Relaxed surfaces of Fe3CoAl4 (P4/mmm)

Miller indices refer to the conventional cell with roughly a = 2.8 Å, c = 12.9 Å. A slab's termination, or an adsorbate's site, needn't be the most stable one. Unless it was free, the lattice is the bulk crystal's, which may come from another functional.

A (104) slab (48 Al, 12 Co and 36 Fe atoms), relaxed in r2SCAN:
96
Lattice="5.5215 0 0 0 16.9541 0 0 0 24.7998" pbc="T T F"
Al 1.38 3.176 6.902
Al 4.141 3.176 6.902
Al 1.38 7.457 7.048
Al 4.141 7.457 7.048
Co 0 1.185 7.133
Co 2.761 1.185 7.133
Al 1.38 11.75 7.109
Al 4.141 11.75 7.109
Al 1.38 16.109 7.112
Al 4.141 16.109 7.112
Fe 0 5.292 7.164
Fe 2.761 5.292 7.164
Fe 0 9.582 7.274
Fe 2.761 9.582 7.274
Fe 0 13.898 7.295
Fe 2.761 13.898 7.295
Al 1.38 1.495 9.103
Al 4.141 1.495 9.103
Fe 0 3.658 9.137
Fe 2.761 3.658 9.137
Co 0 16.418 9.211
Co 2.761 16.418 9.211
Al 1.38 5.828 9.28
Al 4.141 5.828 9.28
Fe 0 7.969 9.268
Fe 2.761 7.969 9.268
Fe 0 12.278 9.309
Fe 2.761 12.278 9.309
Al 1.38 10.145 9.379
Al 4.141 10.145 9.379
Al 1.38 14.438 9.375
Al 4.141 14.438 9.375
Fe 0 1.842 11.242
Fe 2.761 1.842 11.242
Al 1.38 16.643 11.207
Al 4.141 16.643 11.207
Al 1.38 3.988 11.274
Al 4.141 3.988 11.274
Fe 0 6.158 11.396
Fe 2.761 6.158 11.396
Al 1.38 8.315 11.41
Al 4.141 8.315 11.41
Al 1.38 12.615 11.436
Al 4.141 12.615 11.436
Co 0 14.635 11.363
Co 2.761 14.635 11.363
Fe 0 10.466 11.482
Fe 2.761 10.466 11.482
Fe 0 0.065 13.318
Fe 2.761 0.065 13.318
Al 1.38 2.216 13.389
Al 4.141 2.216 13.389
Fe 0 4.373 13.404
Fe 2.761 4.373 13.404
Co 0 12.851 13.437
Co 2.761 12.851 13.437
Al 1.38 14.87 13.364
Al 4.141 14.87 13.364
Al 1.38 6.543 13.526
Al 4.141 6.543 13.526
Fe 0 8.689 13.557
Fe 2.761 8.689 13.557
Al 1.38 10.842 13.593
Al 4.141 10.842 13.593
Al 1.38 0.386 15.421
Al 4.141 0.386 15.421
Al 1.38 13.047 15.425
Al 4.141 13.047 15.425
Fe 0 2.562 15.531
Fe 2.761 2.562 15.531
Al 1.38 4.703 15.52
Al 4.141 4.703 15.52
Fe 0 15.207 15.491
Fe 2.761 15.207 15.491
Co 0 11.067 15.589
Co 2.761 11.067 15.589
Fe 0 6.873 15.663
Fe 2.761 6.873 15.663
Al 1.38 9.037 15.697
Al 4.141 9.037 15.697
Fe 0 0.949 17.526
Fe 2.761 0.949 17.526
Fe 0 13.587 17.505
Fe 2.761 13.587 17.505
Fe 0 5.239 17.635
Fe 2.761 5.239 17.635
Co 0 9.346 17.666
Co 2.761 9.346 17.666
Al 1.38 11.376 17.688
Al 4.141 11.376 17.688
Al 1.38 15.735 17.69
Al 4.141 15.735 17.69
Al 1.38 3.074 17.752
Al 4.141 3.074 17.752
Al 1.38 7.355 17.898
Al 4.141 7.355 17.898

A (110) slab (24 Al, 6 Co and 18 Fe atoms), relaxed in r2SCAN:
48
Lattice="3.9043 0 0 0 12.8643 0 0 0 23.9008" pbc="T T F"
Al 1.952 1.67 7.035
Al 1.952 4.972 6.964
Co 0 6.432 7.042
Al 1.952 7.893 6.964
Al 1.952 11.194 7.035
Fe 0 0 7.117
Fe 0 3.303 7.115
Fe 0 9.562 7.115
Fe 1.952 0 9.033
Fe 1.952 3.335 9.024
Al 0 5.008 8.994
Co 1.952 6.432 9.027
Al 0 7.856 8.994
Fe 1.952 9.529 9.024
Al 0 1.678 9.06
Al 0 11.186 9.06
Fe 0 0 10.988
Al 1.952 1.676 10.975
Fe 0 3.334 10.974
Al 1.952 4.978 10.964
Co 0 6.432 10.978
Al 1.952 7.887 10.964
Fe 0 9.53 10.974
Al 1.952 11.189 10.975
Fe 1.952 0 12.913
Al 0 1.676 12.926
Fe 1.952 3.334 12.927
Al 0 4.978 12.936
Co 1.952 6.432 12.922
Al 0 7.887 12.936
Fe 1.952 9.53 12.927
Al 0 11.189 12.926
Al 1.952 1.678 14.84
Al 1.952 11.186 14.84
Fe 0 0 14.868
Fe 0 3.336 14.877
Al 1.952 5.009 14.907
Co 0 6.432 14.874
Al 1.952 7.856 14.907
Fe 0 9.529 14.877
Fe 1.952 0 16.784
Fe 1.952 3.304 16.785
Fe 1.952 9.561 16.785
Al 0 1.671 16.866
Al 0 4.972 16.936
Co 1.952 6.432 16.859
Al 0 7.893 16.936
Al 0 11.193 16.866

A (001) slab (8 Al, 2 Co and 6 Fe atoms), relaxed in r2SCAN with the first 8 atoms held:
16
Lattice="3.9043 0 0 0 3.9043 0 0 0 25.3436" pbc="T T F"
Fe 0 0 10.387
Fe 1.952 1.952 10.387
Al 1.952 0 12.037
Al 0 1.952 12.037
Co 0 0 13.502
Co 1.952 1.952 13.502
Al 1.952 0 14.968
Al 0 1.952 14.968
Fe 0 0 7.01
Fe 1.952 1.952 7.01
Al 1.952 0 8.725
Al 0 1.952 8.725
Fe 0 0 16.639
Fe 1.952 1.952 16.639
Al 1.952 0 18.256
Al 0 1.952 18.256

A (103) slab (40 Al, 10 Co and 30 Fe atoms), relaxed in r2SCAN with the first 32 atoms held:
80
Lattice="5.5215 0 0 2.7608 15.2999 0 0 0 25.4826" pbc="T T F"
Al 1.38 5.893 10.446
Al 4.141 5.893 10.446
Co 2.761 3.914 10.814
Co 5.522 3.914 10.814
Al 1.38 1.934 11.181
Al 4.141 1.934 11.181
Fe 2.761 15.1 11.449
Fe 5.522 15.1 11.449
Al 4.141 12.96 11.713
Al 6.902 12.96 11.713
Fe 2.761 10.816 11.974
Fe 5.522 10.816 11.974
Al 4.141 8.673 12.236
Al 6.902 8.673 12.236
Fe 2.761 6.533 12.5
Fe 5.522 6.533 12.5
Al 1.38 4.399 12.767
Al 4.141 4.399 12.767
Co 2.761 2.419 13.135
Co 5.522 2.419 13.135
Al 1.38 0.44 13.502
Al 4.141 0.44 13.502
Fe 2.761 13.606 13.77
Fe 5.522 13.606 13.77
Al 4.141 11.466 14.034
Al 6.902 11.466 14.034
Fe 2.761 9.322 14.295
Fe 5.522 9.322 14.295
Al 1.38 7.178 14.557
Al 4.141 7.178 14.557
Fe 2.761 5.038 14.821
Fe 5.522 5.038 14.821
Al 1.38 0.529 7.223
Al 4.141 0.529 7.223
Fe 2.761 13.686 7.422
Fe 5.522 13.686 7.422
Al 4.141 11.528 7.516
Al 6.902 11.528 7.516
Fe 2.761 9.401 7.934
Fe 5.522 9.401 7.934
Al 1.38 7.289 8.033
Al 4.141 7.289 8.033
Co 2.761 5.354 8.52
Co 5.522 5.354 8.52
Al 1.38 3.367 8.742
Al 4.141 3.367 8.742
Fe 2.761 1.288 9.143
Fe 5.522 1.288 9.143
Al 4.141 14.455 9.469
Al 6.902 14.455 9.469
Fe 2.761 12.313 9.633
Fe 5.522 12.313 9.633
Al 4.141 10.191 9.953
Al 6.902 10.191 9.953
Fe 2.761 8.039 10.163
Fe 5.522 8.039 10.163
Al 1.38 2.878 15.067
Al 4.141 2.878 15.067
Co 2.761 0.934 15.461
Co 5.522 0.934 15.461
Al 4.141 14.248 15.851
Al 6.902 14.248 15.851
Fe 2.761 12.122 16.087
Fe 5.522 12.122 16.087
Al 4.141 9.973 16.299
Al 6.902 9.973 16.299
Fe 2.761 7.922 16.683
Fe 5.522 7.922 16.683
Al 1.38 5.778 16.974
Al 4.141 5.778 16.974
Fe 2.761 3.649 17.056
Fe 5.522 3.649 17.056
Al 1.38 1.483 17.511
Al 4.141 1.483 17.511
Co 2.761 14.773 17.767
Co 5.522 14.773 17.767
Fe 2.761 10.657 18.237
Fe 5.522 10.657 18.237
Al 4.141 12.833 18.258
Al 6.902 12.833 18.258
